Relaxed structures: Pmmn Cu3Al(001) on P63/mmc V2AlC(0001)

2 cells of Cu3Al(001) on 6 of V2AlC(0001), with [010] along [1-100]; the film is strained by +3.5% and −2.1% in the plane and +0.1% along its normal. The learned potential PET-MAD placed the film on the substrate, for up to three pairs of terminations. DFT then relaxed up to 6 Å on each side of the interface, with the rest of the substrate held and the rest of the film rigid, and the same atoms of each slab alone.

The strained slab of Pmmn Cu3Al(001) alone (12 Al and 36 Cu atoms), relaxed in r2SCAN+rVV10:
48
Lattice="0 4.9878 0 -8.6392 0 0 0 0 25.6" pbc="T T F"
Cu -7.914 2.055 6.973
Cu -3.595 2.055 6.973
Cu -7.914 4.573 6.974
Cu -3.595 4.573 6.974
Al -5.754 3.314 7.502
Al -1.434 3.314 7.502
Cu -5.754 0.82 7.58
Cu -1.434 0.82 7.58
Al -7.912 0.821 9.107
Al -3.592 0.821 9.107
Cu -7.912 3.315 9.128
Cu -3.592 3.315 9.128
Cu -5.752 2.07 9.839
Cu -1.432 2.07 9.839
Cu -5.752 4.56 9.839
Cu -1.432 4.56 9.839
Cu -7.911 2.072 11.308
Cu -3.592 2.072 11.308
Cu -7.911 4.558 11.307
Cu -3.591 4.558 11.307
Cu -5.752 0.821 12.072
Cu -1.432 0.821 12.072
Al -5.751 3.315 12.086
Al -1.431 3.315 12.086
Al -7.911 0.821 13.512
Al -3.591 0.821 13.512
Cu -7.911 3.315 13.525
Cu -3.592 3.315 13.525
Cu -5.752 2.065 14.277
Cu -1.432 2.065 14.277
Cu -5.751 4.565 14.276
Cu -1.432 4.565 14.276
Cu -7.912 2.06 15.747
Cu -3.592 2.06 15.747
Cu -7.911 4.57 15.747
Cu -3.591 4.57 15.747
Cu -5.752 0.82 16.442
Cu -1.433 0.82 16.442
Al -5.75 3.315 16.457
Al -1.431 3.315 16.457
Cu -7.912 3.312 18
Cu -3.592 3.312 18
Al -7.914 0.82 18.098
Al -3.594 0.82 18.098
Cu -5.755 2.073 18.599
Cu -1.435 2.073 18.599
Cu -5.754 4.554 18.598
Cu -1.435 4.554 18.598

The interface (24 Al, 12 C, 36 Cu and 24 V atoms), relaxed in r2SCAN+rVV10:
96
Lattice="0 4.9878 0 -8.6392 0 0 0 0 38.4" pbc="T T F"
Al -8.638 1.667 6.851
Al -5.758 1.667 6.851
Al -2.878 1.667 6.851
Al -7.198 4.161 6.851
Al -4.318 4.161 6.851
Al -1.438 4.161 6.851
V -7.199 0.833 9.055
V -4.319 0.833 9.055
V -1.439 0.833 9.055
V -5.759 3.327 9.055
V -2.879 3.327 9.055
V 0.001 3.327 9.055
C -5.759 0.004 10.179
C -2.88 0.004 10.179
C 0 0.004 10.179
C -7.199 2.497 10.179
C -4.319 2.497 10.179
C -1.44 2.497 10.179
V -5.759 1.665 11.311
V -2.879 1.665 11.311
V 0 1.665 11.311
V -7.199 4.159 11.311
V -4.319 4.159 11.311
V -1.44 4.159 11.311
Al -7.199 0.831 13.459
Al -4.32 0.831 13.459
Al -1.44 0.831 13.459
Al -5.76 3.325 13.459
Al -2.88 3.325 13.459
Al 0 3.325 13.459
V -5.76 1.679 15.613
V -2.868 1.655 15.624
V -0.012 1.655 15.623
V -7.188 4.147 15.62
V -4.331 4.148 15.619
V -1.441 4.172 15.609
C -0.002 0.011 16.75
C -1.441 2.47 16.742
C -5.76 4.965 16.738
C -2.879 0.011 16.754
C -7.192 2.509 16.754
C -4.328 2.509 16.751
V -7.167 0.834 17.8
V -4.355 0.835 17.798
V -2.86 3.324 17.796
V -0.023 3.324 17.793
V -1.437 0.821 17.971
V -5.758 3.322 17.983
Cu -7.966 2.049 19.86
Cu -3.588 2.05 19.862
Al -7.911 4.546 19.936
Al -3.647 4.539 19.937
Cu -5.774 0.814 20.185
Cu -1.455 3.336 20.18
Cu -1.464 0.847 20.581
Cu -5.783 3.259 20.577
Cu -7.909 0.82 22.052
Cu -3.657 0.818 22.052
Cu -7.973 3.288 22.054
Cu -3.592 3.286 22.055
Cu -5.783 4.546 22.716
Cu -1.463 4.552 22.72
Al -5.783 2.038 22.759
Al -1.463 2.072 22.752
Al -7.942 4.547 24.226
Al -3.624 4.547 24.226
Cu -7.945 2.053 24.25
Cu -3.622 2.053 24.25
Cu -5.783 0.803 25.009
Cu -1.464 0.803 25.009
Cu -5.783 3.304 25.009
Cu -1.463 3.304 25.009
Cu -7.943 0.81 26.433
Cu -3.623 0.81 26.433
Cu -7.943 3.297 26.432
Cu -3.623 3.297 26.432
Al -5.782 2.054 27.189
Al -1.463 2.054 27.189
Cu -5.784 4.546 27.188
Cu -1.464 4.546 27.188
Cu -7.943 2.052 28.68
Cu -3.624 2.052 28.68
Al -7.944 4.547 28.656
Al -3.624 4.547 28.656
Cu -5.782 0.805 29.376
Cu -1.463 0.805 29.376
Cu -5.785 3.3 29.376
Cu -1.466 3.3 29.376
Cu -7.939 0.799 30.92
Cu -3.62 0.799 30.92
Cu -7.94 3.301 30.921
Cu -3.62 3.301 30.921
Cu -5.778 4.545 31.521
Cu -1.458 4.545 31.521
Al -5.78 2.052 31.571
Al -1.461 2.052 31.571

The strained slab of Pmmn Cu3Al(001) alone (12 Al and 36 Cu atoms), relaxed in r2SCAN+rVV10:
48
Lattice="0 4.9878 0 -8.6392 0 0 0 0 25.6" pbc="T T F"
Cu -7.945 2.049 7.001
Cu -3.626 2.049 7.001
Al -7.947 4.543 6.951
Al -3.628 4.543 6.951
Cu -5.787 0.805 7.6
Cu -1.467 0.805 7.6
Cu -5.786 3.29 7.6
Cu -1.467 3.29 7.6
Cu -7.947 0.804 9.144
Cu -3.628 0.804 9.144
Cu -7.945 3.296 9.145
Cu -3.626 3.296 9.145
Cu -5.786 4.543 9.839
Cu -1.466 4.543 9.839
Al -5.786 2.051 9.863
Al -1.466 2.051 9.863
Cu -7.946 2.049 11.331
Cu -3.626 2.049 11.331
Al -7.945 4.545 11.33
Al -3.626 4.545 11.33
Cu -5.786 0.801 12.088
Cu -1.467 0.801 12.088
Cu -5.786 3.301 12.088
Cu -1.467 3.301 12.088
Cu -7.946 0.808 13.511
Cu -3.626 0.808 13.511
Cu -7.946 3.294 13.511
Cu -3.626 3.294 13.511
Al -5.786 2.051 14.267
Al -1.466 2.051 14.267
Cu -5.787 4.543 14.267
Cu -1.467 4.543 14.267
Al -7.947 4.545 15.735
Al -3.627 4.545 15.735
Cu -7.946 2.049 15.759
Cu -3.627 2.049 15.759
Cu -5.785 0.802 16.455
Cu -1.466 0.802 16.455
Cu -5.788 3.298 16.455
Cu -1.469 3.298 16.455
Cu -7.942 0.797 17.999
Cu -3.623 0.797 17.999
Cu -7.943 3.299 17.999
Cu -3.623 3.299 17.999
Al -5.784 2.049 18.649
Al -1.464 2.049 18.649
Cu -5.781 4.543 18.6
Cu -1.462 4.543 18.6

The interface (24 Al, 12 C, 36 Cu and 24 V atoms), relaxed in r2SCAN+rVV10:
96
Lattice="0 4.9878 0 -8.6392 0 0 0 0 38.4" pbc="T T F"
V -5.761 1.661 6.956
V -2.881 1.661 6.956
V -0.001 1.661 6.956
V -7.2 4.155 6.956
V -4.321 4.155 6.956
V -1.441 4.155 6.956
C -7.199 2.493 8.02
C -4.319 2.493 8.02
C -1.44 2.493 8.02
C -5.759 4.987 8.02
C -2.879 4.987 8.02
C 0 4.987 8.02
V -7.197 0.831 9.155
V -4.317 0.831 9.155
V -1.438 0.831 9.155
V -8.637 3.325 9.155
V -5.757 3.325 9.155
V -2.877 3.325 9.155
Al -5.76 1.663 11.306
Al -2.88 1.663 11.306
Al 0 1.663 11.306
Al -7.199 4.157 11.306
Al -4.32 4.157 11.306
Al -1.44 4.157 11.306
V -7.201 0.835 13.459
V -4.323 0.834 13.459
V -1.442 0.84 13.453
V -8.636 3.325 13.455
V -5.761 3.335 13.463
V -2.889 3.326 13.456
C -2.882 0.007 14.571
C -0.003 0.01 14.57
C -7.197 2.502 14.583
C -4.326 2.504 14.584
C -1.444 2.489 14.579
C -5.763 4.985 14.589
V -8.63 1.668 15.707
V -5.762 1.661 15.682
V -2.895 1.664 15.703
V -7.218 4.167 15.708
V -4.309 4.169 15.715
V -1.442 4.16 15.657
Al -1.433 0.813 17.73
Al -5.761 3.313 17.733
Al -2.841 3.306 17.814
Al -7.195 0.807 17.895
Al -4.351 0.796 17.95
Al -0.069 3.301 17.851
Cu -1.57 4.443 19.745
Cu -5.882 1.967 19.761
Cu -1.605 2.019 19.819
Cu -5.914 4.502 19.842
Cu -8.075 0.745 20.387
Cu -3.743 0.748 20.47
Al -3.762 3.247 20.511
Al -8.05 3.23 20.564
Al -1.585 0.724 21.968
Al -5.917 0.753 22.012
Cu -5.904 3.234 22
Cu -1.596 3.23 22.019
Cu -8.087 1.975 22.742
Cu -3.735 1.986 22.739
Cu -8.06 4.491 22.741
Cu -3.762 4.489 22.742
Cu -5.911 1.991 24.182
Cu -1.593 1.981 24.191
Cu -5.912 4.474 24.195
Cu -1.592 4.469 24.178
Cu -8.072 0.737 24.958
Cu -3.753 0.737 24.958
Al -8.072 3.231 24.971
Al -3.752 3.231 24.971
Al -5.912 0.737 26.397
Al -1.592 0.737 26.397
Cu -5.912 3.231 26.411
Cu -1.593 3.231 26.411
Cu -8.073 1.98 27.163
Cu -3.753 1.98 27.163
Cu -8.072 4.481 27.161
Cu -3.753 4.481 27.161
Cu -5.913 1.976 28.632
Cu -1.593 1.976 28.632
Cu -5.912 4.485 28.632
Cu -1.593 4.485 28.632
Cu -8.073 0.735 29.327
Cu -3.754 0.735 29.327
Al -8.071 3.231 29.342
Al -3.752 3.231 29.342
Cu -5.913 3.228 30.886
Cu -1.593 3.228 30.886
Al -5.915 0.735 30.983
Al -1.595 0.735 30.983
Cu -8.075 1.988 31.484
Cu -3.756 1.988 31.484
Cu -8.075 4.47 31.483
Cu -3.756 4.47 31.483
